Relaxed point defects in P2SeS3Br2Zn8 (P-4)

Each is one defect in a periodic cell, named by the atoms that it adds and removes. Nearby atoms may have rearranged, and its site needn't be the most stable one. Unless it was free, the lattice is the bulk crystal's, which may come from another functional.

Zn in place of one Se atom (Br8P8S12Se3Zn33, charge +2), relaxed in r2SCAN:
64
Lattice="-11.202 0 0 0 -11.202 0 -5.601 -5.601 11.0654" pbc="T T T"
Se -2.801 -2.807 0.008
P -5.618 -11.199 0.067
Zn -8.447 -8.395 0.088
P -11.184 -5.602 0.061
Zn -4.089 -10.019 1.278
Zn -1.514 -6.786 1.264
Zn -9.682 -4.405 1.292
Zn -4.111 -4.449 1.257
Zn -7.122 -1.196 1.293
Zn -1.497 -1.162 1.251
Zn -9.93 -10.235 1.512
Zn -6.886 -6.6 1.491
S -8.387 -11.208 2.843
S -2.786 -11.191 2.788
Br -11.171 -8.403 2.785
Br -5.622 -8.397 2.79
S -8.413 -5.605 2.832
S -2.81 -5.619 2.785
Br -11.196 -2.786 2.759
Br -5.612 -2.82 2.762
Zn -4.029 -12.487 4.286
Zn -12.794 -9.93 4.346
Zn -12.781 -4.326 4.293
Zn -9.654 -12.507 4.355
Zn -7.19 -9.907 4.388
Zn -9.608 -6.889 4.397
Zn -4 -6.871 4.354
Zn -7.163 -4.307 4.355
S -11.199 -11.191 5.539
S -5.59 -11.203 5.513
P -13.996 -8.399 5.534
S -11.211 -5.601 5.52
S -5.602 -5.611 5.535
P -8.414 -2.808 5.528
P -2.798 -2.799 5.468
P -8.399 -8.4 5.579
Zn -12.496 -12.79 6.659
Zn -6.904 -12.756 6.689
Zn -4.333 -9.602 6.712
Zn -12.468 -7.194 6.719
Zn -9.913 -4.042 6.712
Zn -4.305 -4.009 6.655
Zn -9.915 -9.622 6.768
Zn -6.882 -7.175 6.764
S -11.203 -13.973 8.224
S -5.606 -14.022 8.21
Br -14.005 -11.232 8.267
Br -8.381 -11.212 8.292
S -11.203 -8.386 8.277
S -5.595 -8.412 8.274
Br -13.993 -5.558 8.272
Br -8.418 -5.593 8.292
Zn -12.152 -15.53 9.545
Zn -15.865 -12.445 9.513
Zn -6.798 -15.285 9.77
Zn -9.998 -12.716 9.777
Zn -12.371 -9.683 9.795
Zn -6.756 -9.707 9.818
Zn -15.619 -7.119 9.79
Zn -10.039 -7.09 9.824
P -11.202 -11.219 11.005
P -5.603 -5.589 10.998
Se -8.4 -14.007 11.057
Se -13.999 -8.405 11.064

Zn in place of one Se atom (Br8P8S12Se3Zn33, charge +4), relaxed in r2SCAN:
64
Lattice="-11.202 0 0 0 -11.202 0 -5.601 -5.601 11.0654" pbc="T T T"
Se -2.803 -2.822 0.022
P -5.577 -11.223 0.065
Zn -1.739 -6.673 1.116
Zn -4.134 -4.443 1.247
Zn -9.758 -4.107 1.228
Zn -1.501 -1.151 1.219
Zn -4.07 -10.036 1.281
Zn -7.065 -1.205 1.299
Zn -9.94 -10.519 1.54
Zn -10.079 -6.765 1.567
Zn -6.731 -6.473 1.622
S -2.789 -11.23 2.782
Br -11.103 -8.534 2.782
Br -5.625 -8.395 2.773
S -8.508 -5.626 2.786
S -2.819 -5.594 2.783
Br -5.613 -2.866 2.769
Br -11.205 -2.78 2.767
S -8.328 -11.262 2.864
Zn -4.03 -12.522 4.28
Zn -3.977 -6.936 4.302
Zn -12.784 -4.336 4.316
Zn -9.609 -12.526 4.365
Zn -7.152 -9.912 4.373
Zn -12.886 -10.095 4.459
Zn -6.99 -4.224 4.509
Zn -9.539 -6.827 4.643
S -11.166 -11.232 5.545
S -5.584 -11.233 5.493
P -13.98 -8.431 5.517
S -5.545 -5.669 5.539
P -8.423 -2.846 5.543
P -2.797 -2.81 5.471
P -8.346 -8.444 5.613
S -11.23 -5.602 5.562
Zn -12.473 -12.835 6.651
Zn -6.889 -12.787 6.66
Zn -4.319 -9.646 6.669
Zn -12.477 -7.238 6.732
Zn -4.258 -4.045 6.682
Zn -9.914 -9.636 6.767
Zn -6.845 -7.199 6.787
Zn -9.89 -4.072 6.762
S -11.208 -14.004 8.218
S -5.595 -14.029 8.193
Br -13.983 -11.236 8.265
Br -8.363 -11.246 8.294
S -5.545 -8.461 8.262
S -11.184 -8.402 8.269
Br -13.983 -5.582 8.26
Br -8.377 -5.619 8.288
Zn -15.89 -12.352 9.341
Zn -12.063 -15.659 9.461
Zn -6.932 -9.614 9.652
Zn -15.607 -7.11 9.745
Zn -6.771 -15.27 9.753
Zn -10.046 -12.771 9.782
Zn -12.351 -9.693 9.776
Zn -10.027 -7.111 9.813
Se -8.407 -14.033 11.024
P -11.194 -11.223 10.987
Se -13.947 -8.347 11.002
P -5.616 -5.616 10.951
P -5.599 -11.166 11.063

Zn in place of one Se atom (Br8P8S12Se3Zn33, charge -2), relaxed in r2SCAN:
64
Lattice="-11.202 0 0 0 -11.202 0 -5.601 -5.601 11.0654" pbc="T T T"
Se -2.811 -8.416 0.029
P -0.199 -5.424 0.012
Se -2.921 -2.697 0.004
P -0.041 -0.145 0.014
P -5.589 -11.217 0.107
Zn -8.813 -8.34 0.203
Zn -7.032 -6.851 0.443
Zn -9.53 -10.303 1.109
Zn -9.667 -4.557 1.196
Zn -1.561 -6.729 1.287
Zn -4.103 -4.361 1.332
Zn -7.082 -1.222 1.322
Zn -1.535 -1.208 1.314
Zn -4.074 -10.076 1.377
S -8.331 -5.734 2.644
Br -11.311 -8.352 2.817
S -2.854 -5.565 2.847
Br -11.246 -2.798 2.829
S -8.416 -11.363 2.895
S -2.757 -11.226 2.892
Br -5.53 -8.466 2.881
Br -5.615 -2.841 2.86
Zn -9.638 -6.876 4.216
Zn -7.198 -9.941 4.293
Zn -4.081 -6.886 4.349
Zn -7.304 -4.435 4.28
Zn -9.674 -12.574 4.409
Zn -4.007 -12.495 4.4
Zn -12.76 -9.868 4.375
Zn -12.801 -4.293 4.364
S -5.629 -11.236 5.534
P -8.427 -8.389 5.457
P -2.829 -8.371 5.548
S -11.205 -5.583 5.51
S -5.637 -5.576 5.548
P -14.014 -14.013 5.607
S -11.217 -11.211 5.584
P -8.446 -2.906 5.564
Zn -6.903 -12.864 6.718
Zn -9.93 -9.578 6.695
Zn -4.339 -9.634 6.709
Zn -6.936 -7.168 6.688
Zn -12.557 -7.09 6.727
Zn -12.478 -12.819 6.835
Zn -10 -4.002 6.831
Zn -4.329 -4.023 6.839
Br -8.371 -11.175 8.177
Br -13.982 -11.086 8.22
S -5.66 -8.406 8.204
S -11.187 -8.276 8.189
S -5.597 -13.926 8.318
Br -14.057 -5.602 8.313
Br -8.395 -5.593 8.288
S -11.263 -14.045 8.377
Zn -9.995 -12.677 9.728
Zn -12.323 -9.583 9.724
Zn -15.649 -7.124 9.725
Zn -10.07 -6.959 9.741
Zn -6.894 -9.548 9.796
Zn -6.623 -15.247 9.934
Zn -15.659 -12.498 9.97
Zn -12.256 -14.85 10.818
P -11.029 -11.016 10.906
Se -14.002 -8.419 11.04

Zn in place of one Se atom (Br8P8S12Se3Zn33, charge -4), relaxed in r2SCAN:
64
Lattice="-11.202 0 0 0 -11.202 0 -5.601 -5.601 11.0654" pbc="T T T"
Se -2.816 -8.301 0.005
P -5.711 -5.505 0.023
Se -8.436 -2.586 0.009
Zn -9.942 -9.992 0.655
Zn -7.633 -11.43 0.792
Zn -7.952 -8.908 0.824
Zn -4.179 -10.037 1.196
Zn -7.239 -6.781 1.195
Zn -1.335 -6.714 1.225
Zn -9.696 -4.39 1.156
Zn -4.159 -4.465 1.317
Zn -1.652 -1.281 1.282
S -2.856 -11.221 2.79
S -2.745 -5.606 2.786
S -8.419 -5.443 2.823
Br -11.245 -2.816 2.804
Br -5.546 -2.787 2.775
Br -11.304 -8.356 2.874
S -8.549 -11.234 2.971
Br -5.375 -8.489 2.989
Zn -9.61 -6.863 4.234
Zn -4.056 -12.529 4.335
Zn -7.25 -9.987 4.343
Zn -12.777 -9.936 4.293
Zn -3.925 -6.922 4.341
Zn -12.796 -4.292 4.345
Zn -7.101 -4.261 4.298
Zn -9.554 -12.535 4.47
S -11.215 -11.191 5.536
P -8.414 -8.37 5.486
S -11.21 -5.602 5.528
S -5.562 -5.625 5.488
P -14.011 -13.997 5.578
S -5.602 -11.232 5.56
P -13.935 -8.432 5.559
P -8.339 -2.867 5.602
Zn -4.251 -9.671 6.731
Zn -9.927 -9.584 6.712
Zn -6.882 -7.188 6.688
Zn -9.894 -4.066 6.741
Zn -6.83 -12.846 6.793
Zn -12.521 -12.706 6.766
Zn -12.455 -7.194 6.774
Zn -4.34 -4.042 6.773
S -11.091 -13.875 8.152
Br -8.399 -11.185 8.245
S -5.64 -8.498 8.186
Br -14.102 -5.729 8.167
Br -8.416 -5.654 8.185
S -5.562 -14.028 8.293
Br -13.933 -11.105 8.258
S -11.142 -8.364 8.286
Zn -6.856 -15.251 9.742
Zn -12.68 -14.744 9.703
Zn -15.767 -7.147 9.725
Zn -10.107 -12.597 9.832
Zn -12.417 -9.548 9.832
Zn -6.542 -9.883 9.894
Zn -9.999 -7.105 9.978
Zn -15.038 -13.48 10.268
P -11.232 -16.602 10.814
P -5.925 -5.758 10.918
P -16.494 -11.464 10.953
Se -8.342 -8.601 11.038

Zn in place of one Se atom (Br8P8S12Se3Zn33, charge +1, atomic moments summing to 0.5 μB), relaxed in r2SCAN:
64
Lattice="-11.202 0 0 0 -11.202 0 -5.601 -5.601 11.0654" pbc="T T T"
Se -8.406 -2.806 0.004
Se -2.792 -2.794 0.022
P -5.624 -11.2 0.071
Zn -1.494 -6.763 1.238
Zn -9.71 -4.458 1.241
Zn -4.137 -4.458 1.245
Zn -4.092 -10.012 1.281
Zn -7.125 -1.202 1.303
Zn -1.454 -1.128 1.252
Zn -9.701 -10.098 1.453
Zn -6.988 -6.791 1.458
S -2.786 -11.194 2.793
Br -11.187 -8.399 2.786
Br -5.568 -8.418 2.842
S -8.422 -5.612 2.81
S -2.804 -5.603 2.773
Br -11.209 -2.803 2.754
Br -5.607 -2.819 2.774
S -8.374 -11.26 2.887
Zn -4.03 -12.477 4.31
Zn -12.793 -9.908 4.339
Zn -3.993 -6.857 4.343
Zn -12.787 -4.32 4.303
Zn -7.186 -4.325 4.339
Zn -9.679 -12.533 4.354
Zn -7.196 -9.918 4.39
Zn -9.626 -6.891 4.356
S -11.208 -11.191 5.532
S -5.598 -11.195 5.531
P -13.997 -8.38 5.534
S -11.212 -5.605 5.526
S -5.601 -5.602 5.522
P -8.425 -2.82 5.524
P -2.803 -2.797 5.488
P -8.41 -8.394 5.565
Zn -12.526 -12.752 6.69
Zn -6.928 -12.755 6.688
Zn -4.33 -9.587 6.719
Zn -12.466 -7.195 6.734
Zn -6.885 -7.169 6.745
Zn -9.923 -4.039 6.719
Zn -4.343 -3.98 6.677
Zn -9.919 -9.622 6.763
S -11.218 -13.97 8.231
S -5.658 -14.001 8.186
Br -13.993 -11.141 8.205
Br -8.412 -11.201 8.286
S -11.202 -8.393 8.292
S -5.6 -8.38 8.274
Br -14.001 -5.559 8.278
Br -8.418 -5.595 8.299
Zn -12.18 -15.516 9.568
Zn -15.633 -12.661 9.622
Zn -6.756 -15.277 9.779
Zn -10.023 -12.707 9.796
Zn -12.396 -9.713 9.791
Zn -6.749 -9.703 9.812
Zn -15.634 -7.097 9.822
Zn -10.038 -7.089 9.832
P -11.263 -11.257 11.048
P -16.777 -11.244 11.029
P -16.735 -16.726 11.057
Se -8.402 -14.008 11.052
Zn -14.097 -13.93 11.061

Zn in place of one Se atom (Br8P8S12Se3Zn33, charge +3, atomic moments summing to 0.5 μB), relaxed in r2SCAN:
64
Lattice="-11.202 0 0 0 -11.202 0 -5.601 -5.601 11.0654" pbc="T T T"
Se -2.757 -2.866 0.021
P -11.167 -5.628 0.105
P -5.575 -0.041 0.064
Zn -9.5 -7.188 0.998
Zn -1.492 -1.154 1.235
Zn -4.082 -10.031 1.281
Zn -1.607 -6.786 1.27
Zn -4.147 -4.453 1.278
Zn -9.729 -4.247 1.34
Zn -7.114 -1.186 1.286
Zn -9.919 -10.272 1.505
Zn -6.908 -6.64 1.473
S -8.37 -11.196 2.836
S -2.789 -11.215 2.787
Br -11.164 -8.367 2.796
Br -5.636 -8.393 2.773
S -8.465 -5.592 2.839
S -2.825 -5.605 2.802
Br -11.214 -2.778 2.778
Br -5.62 -2.828 2.767
Zn -9.626 -12.49 4.344
Zn -4.042 -12.501 4.288
Zn -4.01 -6.908 4.335
Zn -12.795 -4.334 4.328
Zn -12.846 -10.021 4.409
Zn -7.175 -9.893 4.375
Zn -7.084 -4.299 4.393
Zn -9.608 -6.849 4.513
S -5.596 -11.205 5.501
P -13.987 -8.412 5.526
P -8.41 -2.824 5.499
P -2.808 -2.796 5.482
S -11.184 -11.212 5.55
P -8.393 -8.415 5.593
S -11.234 -5.595 5.571
S -5.583 -5.642 5.553
Zn -12.477 -12.823 6.663
Zn -6.895 -12.775 6.655
Zn -4.325 -9.622 6.69
Zn -12.479 -7.221 6.75
Zn -9.888 -4.043 6.724
Zn -4.293 -4.023 6.675
Zn -9.919 -9.628 6.781
Zn -6.882 -7.193 6.785
S -11.19 -13.992 8.226
S -5.618 -14.014 8.203
Br -14.011 -11.229 8.274
Br -8.359 -11.238 8.297
S -11.202 -8.408 8.295
S -5.565 -8.436 8.277
Br -13.992 -5.569 8.281
Br -8.399 -5.602 8.297
Zn -15.869 -12.398 9.418
Zn -12.05 -15.653 9.465
Zn -6.796 -9.723 9.729
Zn -6.801 -15.27 9.764
Zn -10.036 -12.72 9.79
Zn -12.383 -9.685 9.814
Zn -15.626 -7.097 9.787
Zn -10.001 -7.144 9.836
Se -8.417 -14.008 11.049
P -11.225 -11.221 11.018
P -5.61 -5.569 10.992
Se -14.007 -8.379 11.058

Zn in place of one Se atom (Br8P8S12Se3Zn33, charge -1, atomic moments summing to 0.5 μB), relaxed in r2SCAN:
64
Lattice="-11.202 0 0 0 -11.202 0 -5.601 -5.601 11.0654" pbc="T T T"
Se -2.82 -8.396 0.034
Zn -8.673 -8.336 0.038
Se -8.408 -2.79 0.008
P -5.631 -11.153 0.062
Zn -6.785 -7.081 0.981
Zn -9.645 -4.557 1.179
Zn -9.775 -10.056 1.278
Zn -4.071 -10.089 1.345
Zn -1.544 -6.722 1.291
Zn -4.087 -4.347 1.318
Zn -1.505 -1.191 1.296
Zn -7.143 -1.119 1.302
S -8.307 -5.797 2.614
Br -11.301 -8.377 2.838
S -2.829 -5.556 2.845
Br -11.232 -2.832 2.773
Br -5.629 -2.783 2.826
S -8.471 -11.231 2.859
S -2.765 -11.231 2.871
Br -5.51 -8.442 2.91
Zn -9.618 -6.879 4.248
Zn -7.265 -4.43 4.226
Zn -9.697 -12.541 4.344
Zn -7.23 -9.937 4.349
Zn -4.018 -12.503 4.389
Zn -12.792 -9.896 4.395
Zn -4.021 -6.866 4.377
Zn -12.78 -4.287 4.37
S -5.631 -11.22 5.538
P -8.436 -8.382 5.515
S -11.206 -5.606 5.522
S -5.638 -5.589 5.517
P -8.479 -2.907 5.461
P -14.006 -14.005 5.605
S -11.226 -11.216 5.572
P -14.022 -8.383 5.582
Zn -6.955 -12.854 6.62
Zn -9.957 -9.59 6.725
Zn -6.908 -7.171 6.714
Zn -12.518 -12.769 6.844
Zn -4.338 -9.626 6.76
Zn -12.547 -7.114 6.779
Zn -9.98 -4.017 6.786
Zn -4.33 -4.045 6.791
S -5.729 -14.018 8.206
Br -8.371 -11.175 8.19
S -11.182 -13.96 8.34
Br -14.013 -11.128 8.277
S -5.631 -8.373 8.255
S -11.217 -8.345 8.256
Br -14.045 -5.564 8.319
Br -8.442 -5.602 8.275
Zn -6.779 -15.309 9.833
Zn -15.834 -12.757 9.838
Zn -9.943 -12.574 9.75
Zn -12.367 -9.66 9.795
Zn -6.823 -9.603 9.816
Zn -15.613 -7.062 9.762
Zn -10.102 -7.001 9.788
Zn -12.03 -14.706 10.494
P -11.104 -11.086 11.037
P -5.712 -11.138 11.043
Se -8.469 -8.319 11.053
P -5.643 -5.649 11.064

Zn in place of one Se atom (Br8P8S12Se3Zn33, charge -3, atomic moments summing to 0.5 μB), relaxed in r2SCAN:
64
Lattice="-11.202 0 0 0 -11.202 0 -5.601 -5.601 11.0654" pbc="T T T"
Se -2.648 -8.454 0.018
Se -3.045 -2.717 0.014
P -0.068 -0.237 0.006
P -5.618 -11.121 0.073
Zn -7.492 -6.741 0.118
P -0.252 -5.29 0.115
Zn -9.06 -8.501 0.162
Zn -9.328 -4.962 0.897
Zn -9.522 -10.551 1.175
Zn -4.047 -10.012 1.316
Zn -1.619 -6.672 1.301
Zn -4.236 -4.449 1.292
Zn -1.579 -1.265 1.325
Zn -7.022 -1.238 1.297
Br -5.564 -8.433 2.793
S -8.322 -5.745 2.81
Br -11.268 -2.78 2.841
S -8.335 -11.409 2.939
S -2.771 -11.194 2.863
Br -11.309 -8.306 2.872
S -2.92 -5.536 2.864
Br -5.611 -2.841 2.857
Zn -7.162 -9.886 4.272
Zn -4.131 -6.879 4.345
Zn -9.649 -6.842 4.319
Zn -12.789 -4.26 4.323
Zn -9.72 -12.586 4.398
Zn -3.979 -12.467 4.395
Zn -12.77 -9.845 4.362
Zn -7.338 -4.406 4.355
S -5.617 -11.21 5.503
P -8.41 -8.398 5.486
P -2.862 -8.361 5.536
S -11.252 -5.578 5.536
P -13.98 -13.992 5.591
S -11.213 -11.18 5.57
S -5.646 -5.562 5.581
P -8.471 -2.862 5.592
Zn -6.892 -12.838 6.684
Zn -9.893 -9.598 6.723
Zn -4.351 -9.635 6.713
Zn -12.593 -7.093 6.736
Zn -6.957 -7.14 6.733
Zn -12.443 -12.8 6.823
Zn -9.968 -4.055 6.843
Zn -4.328 -3.979 6.791
S -5.547 -13.849 8.214
Br -8.368 -11.167 8.223
Br -13.947 -11.088 8.185
S -5.652 -8.407 8.216
S -11.178 -8.275 8.172
Br -14.066 -5.603 8.328
Br -8.411 -5.609 8.287
S -11.228 -14.047 8.358
Zn -12.231 -9.645 9.687
Zn -10.105 -6.89 9.712
Zn -9.9 -12.774 9.776
Zn -6.927 -9.477 9.823
Zn -15.601 -7.194 9.776
Zn -15.881 -12.475 10.057
Zn -5.825 -14.809 10.454
Zn -12.424 -14.838 10.602
P -11.124 -11.221 10.908
Se -13.909 -8.471 11.022

Zn in place of one P atom (Br8P7S12Se4Zn33, charge +1), relaxed in r2SCAN:
64
Lattice="-11.202 0 0 0 -11.202 0 -5.601 -5.601 11.0654" pbc="T T T"
Se -8.405 -8.405 0.005
P -5.627 -5.583 0.041
P -5.64 -0.01 0.001
P -11.176 -11.216 0.052
Se -8.397 -2.791 0.155
Zn -4.083 -10.051 1.17
Zn -1.522 -6.754 1.168
Zn -9.637 -10.067 1.298
Zn -7.168 -6.742 1.277
Zn -4.112 -4.392 1.255
Zn -1.488 -1.215 1.254
Zn -9.731 -4.487 1.352
Zn -7.095 -1.089 1.391
S -2.845 -11.236 2.744
Br -11.306 -8.428 2.719
Br -5.496 -8.37 2.699
S -2.748 -5.561 2.746
Br -11.165 -2.78 2.816
Br -5.634 -2.813 2.812
S -8.277 -10.962 2.999
S -8.514 -5.793 2.959
Zn -3.932 -6.853 4.239
Zn -4.004 -12.553 4.277
Zn -12.883 -9.944 4.256
Zn -12.784 -4.263 4.29
Zn -9.528 -12.404 4.368
Zn -6.675 -9.787 4.444
Zn -10.098 -6.948 4.362
Zn -7.264 -4.383 4.364
S -5.547 -5.606 5.447
P -8.405 -14.003 5.544
S -11.269 -11.205 5.454
Zn -8.427 -8.398 5.461
P -2.818 -8.403 5.512
P -2.803 -2.811 5.527
S -5.452 -11.302 5.633
S -11.326 -5.52 5.631
Zn -6.244 -7.633 6.283
Zn -10.49 -9.287 6.423
Zn -12.506 -12.795 6.74
Zn -4.304 -4.023 6.747
Zn -6.914 -12.795 6.787
Zn -4.147 -9.739 6.838
Zn -12.655 -7.077 6.8
Zn -9.869 -4.023 6.811
Br -8.418 -11.081 8.125
Br -8.41 -5.711 8.175
S -11.203 -13.974 8.263
S -5.609 -14.042 8.269
Br -13.923 -11.234 8.334
S -5.5 -8.478 8.282
S -11.314 -8.299 8.293
Br -14.077 -5.583 8.325
Zn -6.814 -9.774 9.736
Zn -6.754 -15.371 9.793
Zn -12.341 -15.271 9.819
Zn -15.675 -12.743 9.822
Zn -10.061 -12.641 9.783
Zn -9.991 -7.015 9.768
Zn -12.372 -9.647 9.881
Zn -15.631 -7.143 9.88
Se -8.405 -14 10.977
P -16.787 -11.189 11.043
Se -8.4 -8.404 11.013

Zn in place of one P atom (Br8P7S12Se4Zn33, charge +3), relaxed in r2SCAN:
64
Lattice="-11.202 0 0 0 -11.202 0 -5.601 -5.601 11.0654" pbc="T T T"
P -5.602 -11.205 0.019
Zn -11.192 -11.201 0.06
Se -2.811 -8.414 0.062
Se -8.379 -2.805 0.077
Zn -4.137 -10.07 1.304
Zn -7.081 -6.753 1.284
Zn -1.498 -6.719 1.253
Zn -9.713 -4.488 1.262
Zn -4.127 -4.456 1.282
Zn -7.066 -1.14 1.307
Zn -9.4 -9.656 1.63
Zn -1.798 -1.565 1.637
S -8.407 -11.238 2.85
S -2.779 -11.16 2.842
Br -11.221 -8.447 2.761
Br -5.608 -8.417 2.766
S -8.409 -5.61 2.797
S -2.798 -5.603 2.793
Br -11.178 -2.762 2.769
Br -5.587 -2.784 2.766
Zn -4.034 -12.504 4.344
Zn -4.025 -6.91 4.289
Zn -7.18 -4.302 4.288
Zn -9.639 -12.47 4.432
Zn -12.762 -9.932 4.437
Zn -7.151 -9.9 4.361
Zn -9.599 -6.859 4.362
Zn -12.814 -4.361 4.362
P -13.98 -13.995 5.527
S -5.583 -11.195 5.518
P -8.415 -8.411 5.533
P -2.806 -8.38 5.536
S -11.2 -5.602 5.525
S -5.602 -5.606 5.464
P -8.386 -2.814 5.528
S -11.201 -11.205 5.597
Zn -6.866 -7.164 6.634
Zn -4.334 -4.039 6.622
Zn -6.896 -12.74 6.69
Zn -4.298 -9.643 6.709
Zn -12.444 -7.203 6.699
Zn -9.948 -3.991 6.69
Zn -12.499 -12.784 6.777
Zn -9.901 -9.621 6.775
S -5.555 -13.995 8.204
S -5.637 -8.392 8.224
S -11.188 -14.012 8.267
Br -14.022 -11.191 8.287
Br -8.383 -11.214 8.285
S -11.208 -8.394 8.268
Br -14.049 -5.583 8.295
Br -8.356 -5.622 8.295
Zn -7.197 -14.947 9.369
Zn -15.195 -7.449 9.399
Zn -12.302 -15.297 9.822
Zn -15.659 -12.662 9.768
Zn -10.04 -12.684 9.783
Zn -12.358 -9.723 9.78
Zn -6.742 -9.741 9.768
Zn -10.093 -7.105 9.82
Se -14.005 -13.988 11.004
Se -8.399 -8.422 11.006
P -11.204 -11.206 11.056
P -5.602 -11.204 11.05

Zn in place of one P atom (Br8P7S12Se4Zn33, charge -1), relaxed in r2SCAN:
64
Lattice="-11.202 0 0 0 -11.202 0 -5.601 -5.601 11.0654" pbc="T T T"
Se -8.408 -8.411 0.039
P -11.183 -11.213 0.059
Zn -4.179 -9.987 1.245
Zn -1.452 -6.774 1.223
Zn -9.641 -4.399 1.171
Zn -4.104 -4.42 1.224
Zn -7.097 -6.752 1.29
Zn -1.522 -1.173 1.259
Zn -7.118 -1.049 1.347
Zn -9.705 -10.045 1.36
Br -5.588 -8.344 2.739
S -2.757 -5.565 2.732
Br -11.201 -2.816 2.739
S -2.882 -11.21 2.757
Br -11.264 -8.381 2.765
S -8.446 -5.553 2.776
Br -5.62 -2.771 2.775
S -8.351 -11.087 2.946
Zn -3.978 -6.903 4.196
Zn -9.61 -12.522 4.28
Zn -4.081 -12.492 4.291
Zn -12.859 -9.938 4.272
Zn -7.199 -4.353 4.346
Zn -12.889 -4.211 4.286
Zn -9.832 -6.612 4.411
Zn -7.46 -10.148 5.196
S -11.346 -11.351 5.394
S -5.464 -5.525 5.411
P -2.864 -13.946 5.537
P -2.822 -8.406 5.498
Zn -8.503 -8.079 5.534
P -8.407 -2.817 5.544
S -11.397 -5.418 5.588
S -5.543 -11.319 5.706
Zn -6.369 -7.513 6.248
Zn -9.862 -9.857 6.327
Zn -12.446 -7.228 6.677
Zn -6.88 -12.904 6.834
Zn -12.532 -12.822 6.767
Zn -4.243 -9.669 6.799
Zn -9.921 -4.001 6.791
Zn -4.281 -4.034 6.753
S -11.066 -8.459 8.103
Br -8.435 -5.603 8.248
S -5.584 -14.107 8.324
S -11.219 -13.973 8.295
Br -13.947 -11.2 8.313
S -5.512 -8.396 8.29
Br -13.998 -5.602 8.269
Br -8.366 -11.285 8.354
Zn -12.253 -9.611 9.739
Zn -10.041 -7.074 9.706
Zn -6.813 -15.405 9.823
Zn -12.384 -15.297 9.818
Zn -15.643 -12.74 9.823
Zn -10.036 -12.671 9.833
Zn -6.746 -9.691 9.775
Zn -15.605 -7.076 9.835
P -16.772 -11.182 11.029
Se -8.406 -8.387 11.014
P -11.218 -5.617 11.036
Se -8.403 -14.009 11.057
P -11.232 -11.165 11.058
Se -13.913 -8.332 11.057

Zn in place of one P atom (Br8P7S12Se4Zn33, charge -3), relaxed in r2SCAN:
64
Lattice="-11.202 0 0 0 -11.202 0 -5.601 -5.601 11.0654" pbc="T T T"
P -0.055 -5.578 0.007
Zn -9.818 -9.794 0.914
Zn -10.561 -0.825 0.856
Zn -1.7 -0.752 0.97
Zn -7.377 -1.027 1.087
Zn -4.171 -9.959 1.22
Zn -1.597 -6.799 1.203
Zn -9.716 -4.399 1.237
Zn -7.028 -6.667 1.282
Zn -4.087 -4.38 1.28
S -8.363 -11.099 2.843
S -2.964 -11.137 2.835
Br -11.262 -8.275 2.839
Br -5.617 -8.344 2.811
S -8.387 -5.578 2.797
S -2.818 -5.592 2.812
Br -5.617 -2.807 2.769
Br -11.116 -3.012 2.97
Zn -4.045 -12.529 4.314
Zn -9.564 -12.448 4.295
Zn -12.831 -9.901 4.281
Zn -9.632 -6.906 4.289
Zn -4.046 -6.861 4.341
Zn -7.175 -4.281 4.332
Zn -7.138 -9.985 4.413
Zn -12.752 -4.362 4.357
P -8.392 -13.976 5.54
S -11.223 -11.19 5.474
P -8.411 -8.413 5.492
P -2.818 -8.386 5.524
S -11.178 -5.645 5.549
P -2.794 -2.818 5.508
S -5.573 -11.262 5.582
S -5.613 -5.581 5.553
Zn -12.485 -12.777 6.696
Zn -4.294 -9.654 6.72
Zn -9.923 -9.626 6.707
Zn -12.497 -7.186 6.737
Zn -6.961 -7.161 6.727
Zn -9.878 -4.057 6.728
Zn -6.836 -12.864 6.807
Zn -4.32 -3.947 6.782
S -5.677 -8.484 8.149
S -11.142 -13.948 8.212
Br -13.979 -11.198 8.224
Br -8.412 -11.198 8.249
S -11.226 -8.439 8.232
Br -8.502 -5.647 8.213
Br -13.867 -5.531 8.173
S -5.633 -14.089 8.326
Zn -4.869 -6.783 9.574
Zn -12.338 -15.226 9.734
Zn -10.113 -7.059 9.744
Zn -15.745 -12.694 9.766
Zn -6.791 -9.633 9.834
Zn -9.934 -12.777 9.873
Zn -12.304 -9.732 9.87
Zn -6.098 -15.986 10.432
Se -14.026 -8.445 10.932
P -11.28 -16.765 11.037
Se -8.309 -14.124 11.002
Se -13.893 -13.79 10.958
Se -8.485 -8.349 11.027
P -11.091 -11.223 11.062

Zn in place of one P atom (Br8P7S12Se4Zn33, charge +2, atomic moments summing to 0.5 μB), relaxed in r2SCAN:
64
Lattice="-11.202 0 0 0 -11.202 0 -5.601 -5.601 11.0654" pbc="T T T"
P -5.591 -11.196 0.013
Zn -0.123 -11.036 0.036
Se -8.379 -2.801 0.083
Zn -1.505 -6.76 1.246
Zn -4.091 -10.035 1.255
Zn -7.103 -6.778 1.27
Zn -9.72 -4.494 1.265
Zn -4.114 -4.446 1.276
Zn -7.04 -1.141 1.316
Zn -9.575 -9.923 1.538
Zn -1.592 -1.435 1.584
S -2.769 -11.156 2.826
Br -11.207 -8.43 2.786
Br -5.598 -8.407 2.759
S -8.402 -5.606 2.796
S -2.801 -5.614 2.787
Br -11.164 -2.821 2.813
Br -5.578 -2.793 2.775
S -8.351 -11.251 2.882
Zn -4.016 -12.488 4.343
Zn -4.038 -6.9 4.3
Zn -12.812 -4.363 4.348
Zn -7.196 -4.295 4.307
Zn -9.628 -12.468 4.418
Zn -12.76 -9.905 4.403
Zn -7.136 -9.884 4.351
Zn -9.603 -6.863 4.353
S -5.582 -11.19 5.521
P -8.406 -8.404 5.528
P -2.812 -8.377 5.543
S -11.209 -5.606 5.524
S -5.605 -5.587 5.483
P -13.98 -2.797 5.518
P -8.411 -2.813 5.544
S -11.199 -11.191 5.577
Zn -4.359 -3.984 6.648
Zn -6.91 -12.741 6.695
Zn -4.313 -9.633 6.714
Zn -12.444 -7.204 6.705
Zn -6.895 -7.131 6.657
Zn -9.958 -4.002 6.727
Zn -12.499 -12.772 6.753
Zn -9.897 -9.612 6.767
S -5.593 -13.957 8.189
S -5.649 -8.374 8.237
Br -8.462 -5.621 8.208
S -11.223 -13.999 8.27
Br -14.019 -11.188 8.289
Br -8.393 -11.19 8.28
S -11.202 -8.391 8.278
Br -14.066 -5.58 8.297
Zn -15.2 -7.439 9.41
Zn -6.959 -15.224 9.516
Zn -12.334 -15.288 9.835
Zn -15.664 -12.699 9.773
Zn -10.036 -12.694 9.781
Zn -12.357 -9.72 9.787
Zn -6.754 -9.732 9.79
Zn -10.049 -7.073 9.796
Se -8.391 -14.009 11.05
Se -8.36 -8.37 11.05
Se -14.057 -14.048 11.061
P -11.206 -11.212 11.058
P -5.605 -11.216 11.05
